Relaxed surfaces of Li2GeSSe2 (Cmc21)

Miller indices refer to the conventional cell with roughly a = 12.3 Å, b = 7.1 Å, c = 6.1 Å. A slab's termination, or an adsorbate's site, needn't be the most stable one. Unless it was free, the lattice is the bulk crystal's, which may come from another functional.

A (100) slab (4 Ge, 8 Li, 4 S and 8 Se atoms), relaxed in r2SCAN+rVV10:
24
Lattice="6.2258 0 0 0 6.9893 0 0 0 24.1087" pbc="T T F"
Se 0.577 2.046 6.906
Se 3.69 4.943 6.906
Li 3.035 2.513 7.316
Li 6.148 4.476 7.316
Ge 0.061 1.13 8.936
Ge 3.174 5.86 8.936
S 3.956 1.023 9.053
S 0.843 5.966 9.053
Se 0.698 2.203 10.869
Se 3.811 4.786 10.869
Li 3.207 2.334 11.003
Li 0.094 4.655 11.003
Li 0.094 1.161 13.106
Li 3.207 5.829 13.106
Se 3.811 1.292 13.239
Se 0.698 5.698 13.239
S 0.843 2.471 15.056
S 3.956 4.518 15.056
Ge 3.174 2.365 15.172
Ge 0.061 4.624 15.172
Li 6.148 0.981 16.793
Li 3.035 6.008 16.793
Se 3.69 1.448 17.203
Se 0.577 5.541 17.203

A (010) slab (6 Ge, 12 Li, 6 S and 12 Se atoms), relaxed in r2SCAN+rVV10:
36
Lattice="6.2258 0 0 0 12.3003 0 0 0 22.4623" pbc="T T F"
S 3.954 0 6.912
Se 3.616 4.211 7.16
Se 3.616 8.089 7.16
Li 6.081 4.129 7.41
Li 6.081 8.171 7.41
Ge 5.9 0 7.694
Se 0.761 1.924 8.179
Se 0.761 10.376 8.179
Li 3.285 1.894 8.288
Ge 3.178 6.15 8.286
Li 3.285 10.406 8.288
S 0.809 6.15 8.465
S 3.968 6.15 10.477
Ge 0.059 6.15 10.617
Li 0.13 1.982 10.681
Li 0.13 10.319 10.681
Se 3.828 1.927 10.781
Se 3.828 10.374 10.781
Se 0.715 4.223 11.681
Se 0.715 8.077 11.681
Ge 3.172 0 11.845
Li 3.243 4.169 11.782
Li 3.243 8.132 11.782
S 0.855 0 11.986
S 3.922 0 13.997
Ge 0.065 0 14.177
Li 0.172 4.256 14.174
Li 0.172 8.044 14.174
Se 3.874 4.226 14.283
Se 3.874 8.074 14.283
Ge 2.787 6.15 14.768
Li 2.968 2.021 15.052
Li 2.968 10.279 15.052
Se 0.503 1.939 15.302
Se 0.503 10.362 15.302
S 0.841 6.15 15.55

A (110) slab (4 Ge, 8 Li, 4 S and 8 Se atoms), relaxed in r2SCAN+rVV10:
24
Lattice="6.2258 0 0 0 7.0737 0 0 0 24.4037" pbc="T T F"
Se 0.543 6.46 6.889
S 3.94 3.971 6.962
Li 2.992 6.117 7.422
Ge 5.901 4.495 7.55
Se 0.769 3.067 8.94
Li 0.063 0.606 9.122
Li 3.283 3.144 9.104
Se 3.746 0.617 9.325
Li 0.14 4.179 11.143
Ge 3.186 6.54 11.233
Se 3.846 4.342 11.276
S 0.853 6.558 11.295
S 3.966 0.516 13.108
Se 0.733 2.732 13.128
Ge 0.073 0.534 13.171
Li 3.253 2.895 13.261
Se 0.633 6.457 15.079
Li 0.171 3.93 15.3
Li 3.176 6.468 15.282
Se 3.882 4.007 15.464
Ge 2.788 2.578 16.854
Li 6.105 0.956 16.982
S 0.827 3.102 17.442
Se 3.656 0.614 17.514

A (310) slab (6 Ge, 12 Li, 6 S and 12 Se atoms), relaxed in r2SCAN+rVV10 with the first 24 atoms held:
36
Lattice="6.2258 0 0 0 12.1548 0 0 0 25.8515" pbc="T T F"
Se 0.645 6.994 10.385
Li 3.154 7.197 10.509
Se 0.645 2.836 10.567
Ge 3.13 11.2 10.597
S 0.802 11.257 10.631
Li 3.154 3.044 10.683
Li 0.041 9.111 11.632
S 3.915 0.898 11.684
Ge 0.017 0.955 11.718
Se 3.758 9.318 11.748
Li 0.041 4.958 11.806
Se 3.758 5.16 11.93
Se 0.645 0.868 13.922
Li 3.154 1.071 14.046
Ge 3.13 5.074 14.134
Se 0.645 8.865 14.103
S 0.802 5.131 14.167
Li 3.154 9.072 14.22
Li 0.041 2.985 15.168
S 3.915 6.926 15.221
Se 3.758 3.192 15.285
Ge 0.017 6.984 15.254
Li 0.041 10.986 15.342
Se 3.758 11.189 15.466
Se 0.473 8.981 6.965
Li 2.921 9.03 7.65
S 3.819 6.88 8.208
Li 6.141 11.071 8.355
Se 3.629 11.384 8.366
Ge 5.791 7.584 8.482
Ge 2.678 10.599 17.369
Se 0.516 6.8 17.485
Li 3.028 7.112 17.496
S 0.706 11.303 17.643
Li 6.034 9.154 18.202
Se 3.586 9.202 18.887

A (100) slab (6 Ge, 12 Li, 6 S and 12 Se atoms), relaxed in r2SCAN+rVV10 with the first 12 atoms held:
36
Lattice="6.2258 0 0 0 6.9893 0 0 0 30.2588" pbc="T T F"
Li 0.041 1.109 13.18
Se 3.758 1.347 13.185
Se 0.645 5.642 13.185
Li 3.154 5.88 13.18
Ge 3.13 2.387 15.129
S 0.802 2.454 15.129
S 3.915 4.535 15.129
Ge 0.017 4.602 15.129
Li 0.041 1.109 17.079
Se 3.758 1.347 17.074
Se 0.645 5.642 17.074
Li 3.154 5.88 17.079
Se 0.5 2.047 6.923
Se 3.612 4.943 6.923
Li 2.96 2.511 7.309
Li 6.073 4.478 7.309
S 3.872 1.029 9.048
Ge 6.204 1.126 8.952
Ge 3.091 5.863 8.952
S 0.759 5.961 9.048
Se 0.611 2.173 10.899
Se 3.724 4.817 10.899
Li 3.111 2.374 10.964
Li 6.224 4.615 10.964
Li 3.111 2.374 19.295
Li 6.224 4.615 19.295
Se 0.611 2.173 19.36
Se 3.724 4.817 19.36
S 3.872 1.029 21.21
S 0.759 5.961 21.21
Ge 6.204 1.126 21.307
Ge 3.091 5.863 21.307
Li 2.96 2.511 22.95
Li 6.073 4.478 22.95
Se 0.5 2.047 23.335
Se 3.612 4.943 23.335
